Relaxed structures: amorphous SiO2/HfO2 with an oxide layer of 75% Yb and 25% Ca

Each slab has the added oxide between SiO2 below and HfO2 above. Learned potentials melted, quenched and relaxed it. DFT then relaxed only its middle, for up to 12 steps.

A slab (Ca2Hf24O107Si24Yb6), relaxed in r2SCAN:
163
Lattice="10.5 0 0 0 10.5 0 0 0 29" pbc="T T F"
O 6.974 1.133 5.21
O 1.548 0.157 5.434
O 4.211 0.313 5.391
O 9.504 0.503 5.4
O 8.792 3.213 5.4
Si 8.408 1.641 5.799
O 10.424 8.464 5.928
O 9.564 5.928 6.048
Si 5.689 0.572 6.061
Si 2.854 0.858 6.106
Si 0.152 10.073 6.094
O 3.076 2.492 6.181
Si 8.686 4.574 6.345
O 7.142 5.053 6.327
O 6.045 9.573 6.555
Si 9.586 7.378 6.825
O 4.683 4.481 6.944
O 8.088 7.968 6.925
O 5.433 1.809 7.097
Si 4.251 2.934 7.243
O 8.391 1.663 7.434
Si 5.97 5.375 7.391
O 5.741 6.997 7.47
Si 6.633 8.383 7.468
O 2.651 0.529 7.717
O 0.215 10.229 7.729
O 0.504 2.255 7.772
O 9.149 4.119 7.839
Si 9.465 2.589 8.236
Si 1.196 0.878 8.351
O 10.138 7.206 8.359
O 3.826 2.789 8.783
O 6.43 4.784 8.826
O 6.766 9.087 8.91
Si 0.181 7.684 9.847
O 1.375 0.923 9.899
O 9.473 2.334 9.852
O 1.592 8.558 9.893
O 1.786 4.007 10.026
Si 3.309 3.566 10.08
O 4.373 8.728 10.243
O 5.56 0.473 10.334
Si 5.957 4.49 10.347
Si 5.879 9.367 10.252
O 4.327 4.751 10.465
O 0.541 6.304 10.578
O 9.482 8.4 10.704
O 5.997 2.938 10.885
Si 2.867 8.716 10.967
O 3.468 2.162 11.145
Si 1.028 4.935 11.193
O 6.853 5.439 11.223
Si 2.047 1.112 11.315
Si 5.178 1.633 11.353
O 6.915 8.971 11.443
Si 9.827 2.546 11.461
O 10.175 4.132 11.612
O 2.713 10.229 11.709
Si 8.432 8.534 11.97
O 0.902 1.963 12.074
O 2.803 7.629 12.077
O 8.705 1.931 12.358
O 2.09 4.994 12.382
O 8.269 7.047 12.685
Si 6.978 5.965 12.769
O 5.359 1.079 12.859
O 8.868 9.557 13.114
O 5.61 6.637 13.189
Yb 3.59 6.43 13.545
Yb 7.612 0.742 13.738
O 7.545 4.851 13.747
O 3.894 2.92 13.914
Yb 1.849 3.57 14.017
Si 4.737 1.672 14.412
Yb 9.397 5.849 14.516
O 10.391 4.084 14.618
O 6.196 2.001 15.041
O 3.539 7.937 15.032
O 2.483 5.291 15.119
O 0.293 7.318 15.081
O 4.024 0.535 15.326
O 1.513 1.955 15.258
O 6.884 9.837 15.338
O 8.68 1.206 15.495
Ca 9.57 9.373 15.511
O 1.289 9.685 15.632
Ca 6.61 4.227 15.786
Yb 10.144 2.581 16.069
O 4.838 5.361 16.133
Hf 1.899 7.873 16.076
O 8.248 5.838 16.231
Yb 5.204 8.896 16.163
Si 3.33 5.081 16.527
Hf 2.226 0.649 16.556
Hf 7.072 0.896 16.9
O 0.353 1.021 17.342
O 2.889 3.688 17.252
O 2.713 6.39 17.413
O 9.451 8.334 17.515
O 6.615 2.71 17.607
O 2.863 9.162 17.617
O 6.286 7.8 17.713
O 5.689 10.26 17.714
Hf 8.003 6.739 17.948
O 9.833 3.32 18.03
O 8.316 0.358 18.359
O 2.772 1.193 18.494
O 7.331 5.184 18.964
O 9.777 6.3 19.009
Hf 9.928 1.347 19.053
Hf 2.915 3.174 19.239
O 4.274 4.846 19.244
Hf 6.411 3.536 19.411
Hf 3.039 6.336 19.418
Hf 10.026 8.437 19.377
Hf 6.03 9.041 19.388
O 1.582 4.916 19.523
Hf 2.756 9.908 19.509
O 0.558 10.204 19.537
Hf 10.139 4.459 19.577
O 4.539 7.657 19.911
O 1.431 7.764 19.884
O 8.011 8.082 19.853
O 0.961 2.526 19.976
O 4.681 2.509 19.977
O 8.228 2.617 19.986
O 4.591 10.225 19.988
O 2.869 3.785 21.566
O 6.38 3.783 21.569
O 9.877 3.785 21.569
O 2.872 9.033 21.561
O 6.381 9.033 21.563
O 9.875 9.034 21.562
O 2.871 1.256 21.761
O 6.377 1.256 21.758
O 9.873 1.257 21.763
O 2.875 6.505 21.761
O 6.373 6.504 21.757
O 9.872 6.504 21.762
Hf 4.624 2.37 22.045
Hf 1.123 7.619 22.043
Hf 4.625 7.62 22.046
Hf 8.124 7.622 22.044
Hf 1.122 2.372 22.052
Hf 8.125 2.374 22.05
Hf 2.872 10.281 23.148
Hf 6.375 10.285 23.148
Hf 9.873 10.281 23.149
Hf 2.872 5.034 23.153
Hf 6.373 5.036 23.152
Hf 9.873 5.034 23.155
O 1.125 3.738 23.529
O 4.62 3.739 23.517
O 8.128 3.739 23.527
O 1.126 8.985 23.518
O 4.625 8.988 23.516
O 8.127 8.988 23.519
O 1.122 0.927 23.578
O 4.624 0.929 23.57
O 8.123 0.931 23.577
O 1.122 6.181 23.576
O 4.625 6.181 23.578
O 8.12 6.183 23.575

A slab (Ca2Hf24O107Si24Yb6), relaxed in r2SCAN:
163
Lattice="10.5 0 0 0 10.5 0 0 0 29" pbc="T T F"
O 3.003 5.303 5.21
O 2.218 7.992 5.244
O 0.328 6.162 5.443
O 0.389 10.054 5.48
Si 1.937 6.441 5.748
O 3.007 0.001 5.773
O 3.948 2.685 5.764
O 8.006 0.011 5.901
O 5.602 4.932 5.99
O 9.13 8.247 5.969
Si 1.809 9.397 6.006
Si 4.059 4.326 6.056
O 8.254 5.712 6.208
Si 9.542 6.713 6.321
Si 9.46 9.825 6.264
Si 3.913 1.186 6.483
O 5.473 0.71 6.639
Si 6.841 5.403 6.988
Si 6.946 0.243 7.145
O 2.064 6.485 7.373
O 3.537 4.511 7.537
O 1.465 8.93 7.568
O 6.519 6.773 7.811
O 10.076 6.903 7.848
O 9.767 10.467 7.754
O 3.166 1.264 7.928
O 7.048 4.171 8.043
O 6.835 9.361 8.015
O 7.665 1.368 8.096
Si 1.074 7.456 8.209
Si 9.141 1.09 8.77
Si 6.793 7.977 8.87
O 10.055 2.446 9.006
Si 3.333 4.463 9.128
O 5.303 1.911 9.19
O 2.107 3.363 9.248
Si 6.188 3.372 9.276
Si 3.897 1.112 9.377
O 4.85 4.247 9.646
O 4.093 10.026 9.695
O 1.094 7.465 9.804
O 8.075 7.643 9.81
O 5.614 8.112 9.933
Si 0.638 3.293 9.952
O 2.809 5.662 10.078
O 8.963 0.371 10.203
O 0.328 4.855 10.323
O 7.187 3.12 10.485
O 3.029 1.458 10.723
Si 1.358 6.104 10.691
Si 5.102 9.393 10.79
O 0.788 2.49 11.397
Si 8.283 7.496 11.414
O 6.005 0.026 11.457
Si 9.65 10.313 11.542
O 0.797 10.406 11.509
Si 1.796 1.254 11.76
O 5.112 5.73 11.782
O 9.29 8.759 11.813
O 4.393 8.429 12.009
Yb 6.877 1.866 12.104
O 8.973 6.239 12.057
O 1.368 6.635 12.202
O 6.879 7.74 12.245
Si 5.39 7.183 12.469
O 8.924 0.674 12.725
Ca 2.29 8.829 12.889
O 2.375 0.873 13.213
Si 4.974 4.873 13.179
O 6.022 3.687 13.318
O 3.496 4.407 13.708
Yb 10.197 6.824 13.651
O 5.014 6.493 13.988
O 6.868 1.326 14.159
Hf 8.233 10.242 14.47
O 9.685 8.832 14.579
O 3.852 9.156 14.621
O 1.725 7.528 14.727
O 6.652 9.126 14.725
Si 3.219 3.84 15.233
Yb 3.041 0.931 15.32
O 1.94 2.86 15.316
O 9.634 5.93 15.404
Si 5.255 9.271 15.482
O 4.525 2.919 15.62
Hf 3.444 7.152 15.685
Hf 6.519 2.411 15.753
Ca 10.168 2.615 15.984
O 5.092 0.305 16.11
O 8.518 0.814 16.063
O 7.854 3.784 16.071
O 3.048 5.154 16.196
Yb 0.434 8.415 16.277
O 1.641 10.293 16.329
O 5.005 8.057 16.512
Hf 8.706 5.434 17.104
O 2.482 7.439 17.413
O 10.348 4.194 17.565
O 7.356 6.747 17.667
O 3.206 1.635 17.841
O 6.558 1.889 17.779
O 10.261 6.872 17.788
Yb 1.463 5.528 17.947
O 10.257 9.539 17.944
O 10.393 1.601 18.028
Hf 5.014 0.415 18.219
Yb 8.46 0.261 18.277
Hf 1.525 0.198 18.394
O 6.455 9.613 18.379
O 3.511 9.707 18.581
O 8.315 4.075 18.99
O 4.941 3.939 19.235
O 1.642 3.942 19.34
Hf 6.933 7.788 19.299
Hf 10.164 3.033 19.355
Hf 3.281 2.839 19.502
Hf 6.702 3.049 19.502
Hf 3.111 7.966 19.453
Hf 10.142 8.064 19.487
O 1.417 9.175 19.727
O 8.488 9.156 19.664
O 4.98 7.177 19.8
O 5.032 1.448 19.946
O 8.474 1.676 19.908
O 1.575 6.641 19.856
O 1.598 1.479 19.978
O 8.585 6.706 19.999
O 3.267 2.701 21.571
O 6.764 2.701 21.568
O 10.265 2.703 21.568
O 3.267 7.948 21.555
O 10.274 7.949 21.552
O 6.771 7.952 21.554
O 6.769 5.422 21.747
O 3.269 0.174 21.759
O 6.767 0.175 21.763
O 10.27 0.175 21.756
O 3.27 5.419 21.754
O 10.269 5.421 21.752
Hf 1.52 6.536 22.035
Hf 5.019 6.538 22.033
Hf 8.519 6.539 22.033
Hf 1.519 1.29 22.05
Hf 5.018 1.29 22.055
Hf 8.519 1.29 22.052
Hf 6.768 3.957 23.148
Hf 3.268 9.197 23.143
Hf 6.769 9.199 23.144
Hf 10.271 9.198 23.14
Hf 3.269 3.954 23.153
Hf 10.267 3.955 23.15
O 1.514 2.656 23.525
O 5.02 2.659 23.528
O 8.517 2.661 23.524
O 1.519 7.9 23.511
O 5.022 7.905 23.506
O 8.521 7.906 23.506
O 1.519 5.099 23.568
O 5.02 5.103 23.569
O 8.516 5.105 23.567
O 1.519 10.342 23.572
O 5.015 10.346 23.578
O 8.522 10.347 23.573

A slab (Ca2Hf24O107Si24Yb6), relaxed in r2SCAN:
163
Lattice="10.5 0 0 0 10.5 0 0 0 29" pbc="T T F"
O 7.656 1.917 5.428
O 2.867 2.865 5.393
O 5.545 3.432 5.359
O 0.218 3.483 5.354
O 0.972 0.906 5.491
O 0.403 8.743 5.548
O 8.999 10.304 5.547
O 10.279 6.094 5.665
O 8.203 4.44 5.764
Si 1.363 2.436 5.881
Si 7.058 3.302 5.976
Si 9.795 4.607 6.115
O 2.228 7.192 6.077
Si 0.024 10.211 6.069
Si 4.264 2.882 6.239
Si 7.805 0.562 6.293
Si 0.621 7.326 6.288
O 6.435 10.212 6.288
O 4.045 9.175 6.538
O 4.459 1.349 6.767
Si 3.308 7.849 7.086
Si 5.028 10.358 7.071
O 4.31 6.599 7.376
O 1.403 2.57 7.503
O 6.815 3.069 7.547
O 4.238 3.925 7.496
O 10.083 4.404 7.726
O 0.079 10.281 7.707
O 8.265 0.832 7.838
O 2.075 5.135 7.908
O 0.199 7.421 7.872
Si 3.682 5.298 8.13
Si 1.043 3.939 8.303
O 2.537 8.238 8.475
O 5.268 10.115 8.65
Si 9.358 0.05 8.759
Si 1.074 7.976 9.142
Si 6.639 3.223 9.192
O 6.376 7.593 9.227
O 8.252 9.381 9.23
O 6.461 4.847 9.395
Si 6.558 9.222 9.496
O 3.793 5.633 9.706
O 1.122 3.76 9.841
O 5.295 2.44 9.864
O 9.833 0.988 9.969
O 7.92 2.783 10.092
Si 6.725 6.274 10.123
O 0.445 6.905 10.214
O 1.247 9.267 10.178
O 3.385 0.4 10.595
O 8.278 6.282 10.604
O 3.599 8.114 10.879
Si 4.225 1.774 10.967
Si 9.088 2.037 11.028
Si 2.664 9.482 10.991
Si 3.95 6.536 11.052
O 6.412 9.497 11.063
Si 9.682 6.81 11.236
O 5.594 6.293 11.376
O 3.303 2.94 11.643
Yb 1.327 4.155 11.732
O 10.109 2.979 11.822
O 8.364 1.119 12.141
O 9.309 8.178 12.084
O 5.181 1.314 12.236
O 3.135 5.742 12.199
O 10.34 5.859 12.41
O 2.297 9.476 12.589
Yb 7.794 9.783 12.567
Ca 4.843 4.324 12.775
O 7.75 6.346 13.715
Si 5.177 1.174 13.826
Yb 9.669 7.186 13.968
O 6.499 0.324 14.303
O 3.826 0.498 14.501
O 5.397 2.664 14.479
Hf 2.538 9.22 14.457
O 5.267 5.616 14.723
O 8.946 9.245 14.706
Si 6.848 5.974 14.933
O 1.136 7.765 14.966
O 4.211 8.261 14.956
O 1.229 0.191 15.282
O 7.385 4.6 15.725
O 9.745 5.807 15.943
Yb 6.877 2.32 16
Ca 6.506 9.475 16.047
Hf 9.963 10.207 16.048
O 6.745 7.169 16.05
Hf 4.665 6.856 16.231
Yb 3.009 0.97 16.446
Si 8.785 4.628 16.617
O 8.199 0.585 16.728
O 9.011 3.031 16.665
O 2.864 6.281 16.827
Hf 0.918 6.871 16.758
O 2.813 9.463 16.945
O 5.201 1.209 16.992
O 10.177 8.613 17.268
O 0.873 5.121 17.791
O 5.121 5.256 17.795
O 5.089 8.356 17.78
O 0.089 1.148 17.89
O 8.405 5.028 18.185
O 3.064 1.581 18.487
O 6.859 2.69 18.498
Hf 8.555 1.388 18.59
O 1.547 7.488 18.659
Hf 3.136 8.743 18.741
Yb 3.074 5.091 18.791
O 6.882 0.029 19.03
Hf 5.152 1.519 18.977
Hf 6.396 4.894 19.164
Hf 10.248 4.809 19.307
Hf 0.026 8.658 19.302
Hf 1.285 1.573 19.414
Hf 6.156 8.645 19.426
O 6.825 6.808 19.511
O 1.637 9.95 19.531
O 1.524 3.558 19.573
O 9.382 3.006 19.736
O 4.565 3.443 19.69
O 3.896 6.915 19.746
O 4.42 10.075 19.735
O 9.732 6.791 19.778
O 9.372 10.292 19.751
O 0.268 1.516 21.36
O 5.517 1.515 21.358
O 0.27 5.017 21.361
O 5.519 5.017 21.36
O 0.269 8.515 21.36
O 5.519 8.515 21.361
O 2.99 1.514 21.555
O 8.241 1.513 21.554
O 2.99 5.012 21.555
O 8.241 5.013 21.556
O 2.991 8.511 21.556
O 8.24 8.513 21.556
Hf 4.104 3.262 21.843
Hf 9.356 3.262 21.844
Hf 4.105 6.762 21.845
Hf 9.355 6.764 21.844
Hf 4.104 10.263 21.843
Hf 9.354 10.263 21.843
Hf 1.518 1.511 22.944
Hf 6.768 1.511 22.944
Hf 1.518 5.011 22.946
Hf 6.769 5.011 22.945
Hf 1.519 8.51 22.945
Hf 6.769 8.511 22.944
O 0.222 3.265 23.318
O 5.473 3.265 23.316
O 0.222 6.767 23.32
O 5.472 6.765 23.319
O 0.223 10.265 23.317
O 5.472 10.266 23.316
O 2.664 3.261 23.369
O 7.914 3.261 23.368
O 2.663 6.759 23.368
O 7.913 6.761 23.367
O 2.664 10.261 23.366
O 7.914 10.261 23.366

A slab (Ca2Hf24O107Si24Yb6), relaxed in r2SCAN:
163
Lattice="10.5 0 0 0 10.5 0 0 0 29" pbc="T T F"
O 1.528 5.65 5.373
O 10.086 7.745 5.473
O 4.692 8.739 5.514
O 2.846 0.21 5.622
O 0.362 1.265 5.648
O 2.357 2.89 5.575
O 7.409 8.107 5.561
O 3.949 4.829 5.998
O 2.122 8.178 5.993
O 8.904 10.155 6.042
Si 1.901 1.433 6.136
Si 2.369 4.428 6.128
Si 0.961 7.053 6.055
Si 8.849 8.543 6.194
Si 3.306 9.261 6.22
O 8.444 2.309 6.274
O 6.804 4.389 6.287
Si 5.981 8.136 6.324
Si 9.491 1.085 6.494
Si 5.364 5.053 6.768
O 5.612 6.641 6.808
Si 8.04 3.655 7.097
O 9.398 4.539 7.349
O 1.598 4.3 7.584
O 0.579 6.617 7.572
O 6.166 9.104 7.632
O 1.927 1.31 7.769
O 8.875 8.168 7.768
O 3.611 9.394 7.82
O 9.86 1.13 8.081
Si 0.256 5.11 8.087
O 5.057 4.369 8.199
O 7.438 3.297 8.574
Si 4.966 9.235 8.711
Si 0.757 1.27 8.886
Si 6.087 3.807 9.339
Si 9.115 8.102 9.386
O 4.88 7.853 9.604
O 0.446 2.609 9.666
O 0.433 5.065 9.67
O 0.215 8.33 9.701
O 5.304 10.464 9.702
O 1.067 0.207 10.04
O 8.67 6.669 9.961
O 5.512 2.53 10.15
Si 1.231 3.781 10.383
O 6.074 4.996 10.433
O 2.784 3.588 10.458
O 8.24 9.028 10.506
O 2.825 8.905 10.596
Si 1.228 9.244 10.672
Si 5.835 1.075 10.77
O 2.634 6.301 10.754
Si 3.672 7.524 10.787
O 7.43 0.875 11.104
Yb 6.758 6.926 11.082
Ca 0.199 6.561 11.365
Yb 4.073 4.747 11.62
O 0.544 4.002 11.84
O 4.733 6.983 11.897
Si 8.017 10.032 11.854
O 0.736 8.867 12.131
O 5.093 0.97 12.215
O 6.635 9.417 12.64
O 7.316 6.073 12.851
O 9.112 10.061 13.006
O 5.28 4.238 13.341
Si 1.184 4.29 13.278
O 2.779 4.116 13.384
O 0.96 5.897 13.389
Si 5.691 0.1 13.478
O 2.654 7.966 13.74
Si 6.414 5.255 13.891
Yb 0.841 9.6 14.227
O 4.437 9.988 14.298
O 0.261 3.572 14.359
O 6.697 0.758 14.546
Si 1.751 6.84 14.454
O 1.363 1.157 14.623
O 5.312 6.242 14.778
Ca 7.938 9.29 14.956
O 0.498 7.613 15.093
Hf 3.996 4.321 15.218
O 7.145 4.63 15.197
Hf 4.07 8.185 15.341
Si 0.928 2.522 15.397
O 4.761 2.547 15.52
O 2.786 6.149 15.474
Yb 3.266 1.008 15.816
O 2.483 9.424 15.83
O 2.329 3.178 15.914
O 8.345 7.189 15.881
O 6.044 8.378 15.86
O 10.008 9.629 16.218
Hf 6.674 6.268 16.441
O 10.254 2.286 16.483
Yb 6.46 1.816 16.564
Hf 10.001 7.499 16.909
O 4.801 4.947 17.076
O 7.526 10.348 17.115
O 0.095 5.513 17.217
O 4.795 0.401 17.341
O 4.111 8.294 17.421
Hf 9.389 0.59 17.506
O 1.86 0.892 17.527
O 8.248 2.295 17.737
O 7.913 5.163 17.705
Hf 9.479 3.878 17.802
Hf 5.965 9.159 17.821
Yb 2.329 9.269 17.983
O 6.446 7.271 18.257
O 1.196 7.538 18.291
O 5.666 2.627 18.508
O 9.023 7.809 18.604
O 0.667 3.459 18.811
Hf 4.635 4.305 18.95
Hf 1.063 5.732 19.111
O 10.249 0.421 19.227
Hf 4.652 1.122 19.31
Hf 1.479 1.701 19.312
Hf 7.894 6.371 19.337
O 3.277 2.648 19.376
O 2.879 5.208 19.627
O 6.031 10.138 19.627
O 9.644 5.185 19.702
O 2.889 10.494 19.724
O 6.26 5.082 19.8
O 1.079 1.146 21.373
O 4.58 1.145 21.375
O 8.082 1.148 21.374
O 1.082 6.395 21.373
O 4.581 6.395 21.37
O 8.08 6.397 21.372
O 1.085 3.869 21.569
O 4.583 3.869 21.57
O 8.082 3.87 21.568
O 1.087 9.12 21.571
O 4.583 9.119 21.57
O 8.083 9.121 21.569
Hf 2.833 4.983 21.857
Hf 6.333 4.984 21.856
Hf 9.834 4.984 21.855
Hf 2.835 10.234 21.86
Hf 6.333 10.234 21.859
Hf 9.835 10.234 21.857
Hf 1.083 2.397 22.958
Hf 4.583 2.398 22.959
Hf 8.083 2.398 22.958
Hf 1.084 7.647 22.957
Hf 4.583 7.646 22.957
Hf 8.082 7.648 22.957
O 2.831 1.106 23.329
O 6.333 1.105 23.329
O 9.833 1.102 23.33
O 2.835 6.355 23.327
O 6.331 6.354 23.327
O 9.832 6.352 23.327
O 2.833 3.547 23.387
O 6.334 3.546 23.384
O 9.833 3.543 23.38
O 2.834 8.796 23.389
O 6.333 8.795 23.385
O 9.834 8.792 23.38

A slab (Ca2Hf24O107Si24Yb6), relaxed in r2SCAN:
163
Lattice="10.5 0 0 0 10.5 0 0 0 29" pbc="T T F"
O 2.196 9.582 5.243
O 3.457 1.497 5.382
O 4.907 9.695 5.401
O 2.229 6.995 5.528
O 3.56 4.339 5.625
O 10.252 8.343 5.758
Si 3.481 10.419 5.813
Si 1.383 8.343 5.962
O 7.583 8.795 6.013
Si 3.714 2.834 6.312
Si 2.72 5.62 6.292
O 10.402 2.577 6.523
Si 6.082 9.27 6.478
O 9.355 0.16 6.598
O 1.267 4.969 6.612
Si 9.071 9.065 6.669
O 5.261 2.635 6.832
O 6.335 0.138 7.293
Si 0.986 3.529 7.286
O 5.471 8.047 7.342
Si 9.438 1.567 7.379
O 2.467 2.821 7.409
O 7.912 2.169 7.531
O 3.667 6.087 7.538
O 3.37 10.364 7.453
Si 6.341 1.71 7.648
O 1.453 8.596 7.568
O 9.073 8.654 8.258
Si 4.519 7.212 8.35
Si 2.511 9.425 8.471
O 0.241 3.894 8.66
O 10.253 1.353 8.773
O 9.43 6.233 8.998
O 3.45 8.221 9.061
O 5.923 2.005 9.194
O 5.376 6.429 9.512
Si 10.474 5.147 9.627
Si 9.029 7.716 9.582
O 1.755 10.332 9.584
Si 0.371 0.618 10.073
O 1.29 6.009 10.112
O 8.289 2.503 10.236
O 7.522 7.787 10.22
Si 6.787 2 10.563
Si 6.431 6.704 10.797
O 10.123 7.795 10.819
O 9.851 10.249 10.889
O 0.509 2.013 10.986
O 9.907 4.383 10.997
O 6.819 0.493 11.136
Si 9.562 2.739 11.244
O 7.265 5.395 11.227
Si 1.053 7.16 11.271
O 2.315 8.112 11.572
O 5.988 2.889 11.685
Yb 4.688 4.628 11.682
O 4.649 9.563 11.72
O 5.32 6.699 12.042
O 2.719 4.77 12.279
Si 6.019 10.226 12.313
Si 3.304 9.049 12.5
O 8.947 2.457 12.699
Yb 8.823 5.367 12.716
O 0.696 6.391 12.688
O 7.052 9.047 12.724
O 2.522 10.435 12.849
Ca 9.453 0.129 12.995
Si 1.7 5.272 13.393
O 5.802 0.757 13.576
O 5.016 4.312 13.741
Hf 6.308 2.839 13.847
O 8.47 7.081 13.768
O 0.463 4.27 13.912
O 3.718 8.362 13.9
O 0.936 1.622 13.956
O 7.655 4.29 14.045
Si 7.554 8.345 14.142
Si 1.808 0.256 14.272
Yb 4.727 6.55 14.396
O 0.642 9.686 14.521
O 2.532 5.777 14.697
O 8.388 9.561 14.804
Si 0.745 2.941 14.865
O 6.232 7.928 14.973
O 2.906 0.518 15.458
Ca 4.885 9.784 15.533
O 2.149 3.213 15.608
O 6.674 2.508 15.812
O 9.994 2.743 15.883
Yb 8.318 4.033 16.007
Yb 9.937 9.578 16.271
Hf 2.784 4.952 16.622
O 4.404 6.169 16.551
O 0.86 0.471 17.201
Hf 2.773 1.562 17.26
O 3.971 3.356 17.338
O 8.408 0.487 17.432
O 1.022 5.575 17.377
O 8.463 5.563 17.436
O 4.836 0.852 17.482
O 0.798 8.335 17.522
O 4.734 8.687 17.546
O 8.62 8.322 17.566
Hf 6.709 1.599 17.772
O 1.287 2.799 17.942
O 8.239 3.016 17.875
Hf 10.038 1.81 18.075
Hf 9.962 6.827 18.064
Hf 4.761 6.93 18.511
O 3.302 5.453 18.803
O 2.823 0.228 18.895
O 6.105 5.37 18.989
Hf 1.249 9.455 19.101
Hf 8.296 9.493 19.146
O 6.596 0.136 19.219
Hf 4.582 3.881 19.212
Hf 8.077 4.511 19.238
Hf 4.69 9.825 19.154
O 10.018 0.138 19.341
Yb 1.201 4.375 19.294
O 6.337 2.809 19.499
O 9.802 5.526 19.576
O 6.163 8.097 19.628
O 3.122 8.191 19.598
O 9.874 2.959 19.721
O 9.959 8.128 19.713
O 2.977 2.909 19.795
O 1.165 4.078 21.321
O 4.665 4.076 21.322
O 8.167 4.078 21.321
O 1.165 9.326 21.303
O 4.662 9.325 21.303
O 8.164 9.325 21.305
O 1.167 1.555 21.512
O 4.67 1.552 21.511
O 8.168 1.554 21.513
O 1.165 6.799 21.504
O 4.667 6.8 21.506
O 8.166 6.799 21.505
Hf 2.918 2.669 21.808
Hf 6.418 2.668 21.808
Hf 9.917 2.67 21.807
Hf 2.916 7.917 21.788
Hf 6.417 7.917 21.787
Hf 9.917 7.915 21.788
Hf 1.167 0.08 22.891
Hf 4.668 0.078 22.891
Hf 8.168 0.08 22.892
Hf 1.166 5.336 22.901
Hf 4.666 5.337 22.901
Hf 8.166 5.336 22.902
O 2.918 1.23 23.327
O 6.419 1.229 23.33
O 9.918 1.228 23.329
O 2.914 4.044 23.276
O 6.416 4.045 23.276
O 9.915 4.044 23.277
O 2.915 6.486 23.321
O 6.416 6.486 23.323
O 9.916 6.485 23.323
O 2.918 9.291 23.256
O 6.415 9.291 23.255
O 9.919 9.289 23.256

A slab (Ca2Hf24O107Si24Yb6), relaxed in r2SCAN:
163
Lattice="10.5 0 0 0 10.5 0 0 0 29" pbc="T T F"
O 2.8 1.732 5.225
O 3.78 4.45 5.319
O 2.109 9.531 5.458
O 5.702 6.305 5.574
O 2.849 6.98 5.65
Si 3.501 2.99 6.008
Si 4.111 5.93 5.969
O 8.087 7.658 6.044
Si 2.239 0.499 6.156
Si 1.842 8.138 6.299
O 8.111 5.045 6.446
Si 7.133 6.383 6.446
O 0.204 7.961 6.356
O 4.866 2.257 6.498
O 0.777 1.049 6.583
O 9.102 10.183 6.561
Si 9.228 8.556 6.813
O 8.94 2.442 6.871
Si 9.775 1.052 7.17
O 2.535 3.349 7.272
O 3.264 0.193 7.437
Si 8.142 3.76 7.471
O 4.159 5.885 7.593
O 6.579 3.515 7.749
O 2.259 8.384 7.868
Si 5.511 2.351 7.972
O 6.653 6.576 7.988
O 4.837 8.443 8.002
Si 3.508 9.333 8.331
Si 5.133 6.892 8.436
O 8.918 8.432 8.404
O 6.283 1.079 8.618
O 9.939 0.973 8.79
Si 2.794 3.078 8.841
O 4.367 2.756 9.041
O 8.663 4.085 8.982
O 1.955 1.78 9.317
O 10.103 6.195 9.429
O 2.618 4.456 9.703
Si 9.653 7.747 9.694
Si 0.403 1.846 9.831
O 0.28 3.477 9.88
Si 9.74 4.711 9.943
O 3.358 9.482 9.915
O 5.13 6.669 10.037
Si 6.484 0.764 10.205
O 0.36 8.617 10.243
O 7.308 9.887 10.195
O 8.513 7.751 10.912
O 5.042 0.507 11.047
O 7.094 1.923 11.052
O 0.266 1.302 11.326
O 6.255 4.426 11.323
Si 2.512 4.645 11.32
Si 5.372 5.725 11.35
Si 3.816 9.987 11.374
O 9.318 4.804 11.531
Si 7.922 9.146 11.469
O 1.277 5.582 11.806
Ca 4.853 2.732 11.924
O 3.861 5.373 11.854
Yb 0.666 9.797 11.882
O 2.536 3.189 11.983
O 2.581 0.155 12.126
O 4.248 8.708 12.314
O 9.009 10.01 12.324
Ca 7.956 3.173 12.554
O 5.985 6.624 12.61
O 6.803 8.98 12.594
Si 10.445 5.282 12.681
Si 5.53 8.127 13.082
O 9.834 6.553 13.429
Yb 1.611 1.945 13.451
O 0.165 3.917 13.585
O 0.283 0.186 13.906
Si 9.141 0.168 13.937
O 3.631 1.702 14.018
O 6.029 2.803 13.96
O 8.506 1.621 14.16
Yb 7.953 6.725 14.31
O 5.711 8.037 14.667
Si 4.99 1.843 14.806
O 8.449 9.482 14.803
O 8.373 4.739 14.969
O 5.754 0.463 15.249
Hf 10.409 4.064 15.644
O 1.215 2.431 15.724
Yb 7.23 3.144 15.847
O 1.135 5.528 15.822
Hf 6.732 9.385 15.934
O 4.932 2.655 16.234
O 7.744 7.384 16.29
O 9.118 2.641 16.649
Hf 1.567 1.469 17.435
O 5.482 8.888 17.452
O 3.285 0.335 17.631
O 10.005 5.024 17.637
O 7.564 10.32 17.551
O 10.489 0.099 17.66
O 6.878 5.059 17.671
Yb 1.387 6.437 17.691
O 6.828 2.272 17.945
O 3.458 5.8 17.885
Hf 8.493 6.472 17.91
Hf 4.764 1.746 18.045
Yb 5.34 6.807 18.128
Hf 8.799 1.381 18.184
O 2.946 2.815 18.186
O 10.051 7.648 18.372
O 1.945 8.353 18.627
O 0.341 2.398 18.668
O 7.307 7.58 19
Hf 0.13 9.37 19.231
Hf 6.674 9.399 19.235
Hf 6.845 3.918 19.348
Hf 3.458 4.417 19.309
Hf 3.421 9.498 19.269
Hf 10.18 4.07 19.415
O 5.013 3.042 19.516
O 5.136 0.332 19.63
O 8.561 2.816 19.645
O 1.511 5.17 19.661
O 4.877 8.219 19.703
O 1.675 0.118 19.827
O 5.214 5.442 19.825
O 8.56 5.364 19.789
O 8.703 10.416 19.771
O 3.359 4.242 21.427
O 6.859 4.241 21.429
O 10.358 4.243 21.43
O 3.359 9.49 21.428
O 6.859 9.491 21.428
O 10.358 9.492 21.427
O 3.359 1.518 21.623
O 6.86 1.519 21.625
O 10.359 1.519 21.624
O 3.359 6.769 21.625
O 6.861 6.768 21.625
O 10.36 6.77 21.621
Hf 1.608 0.406 21.91
Hf 5.109 0.405 21.912
Hf 8.608 0.407 21.912
Hf 1.608 5.656 21.913
Hf 5.109 5.656 21.913
Hf 8.61 5.655 21.912
Hf 3.359 2.992 23.011
Hf 6.859 2.993 23.013
Hf 10.36 2.992 23.013
Hf 3.36 8.242 23.012
Hf 6.861 8.241 23.012
Hf 10.36 8.241 23.01
O 1.608 1.845 23.435
O 5.109 1.846 23.436
O 8.61 1.847 23.437
O 1.612 4.286 23.385
O 5.105 4.286 23.386
O 8.606 4.288 23.387
O 1.608 7.096 23.437
O 5.11 7.096 23.437
O 8.612 7.095 23.437
O 1.607 9.536 23.383
O 5.109 9.536 23.385
O 8.608 9.536 23.385
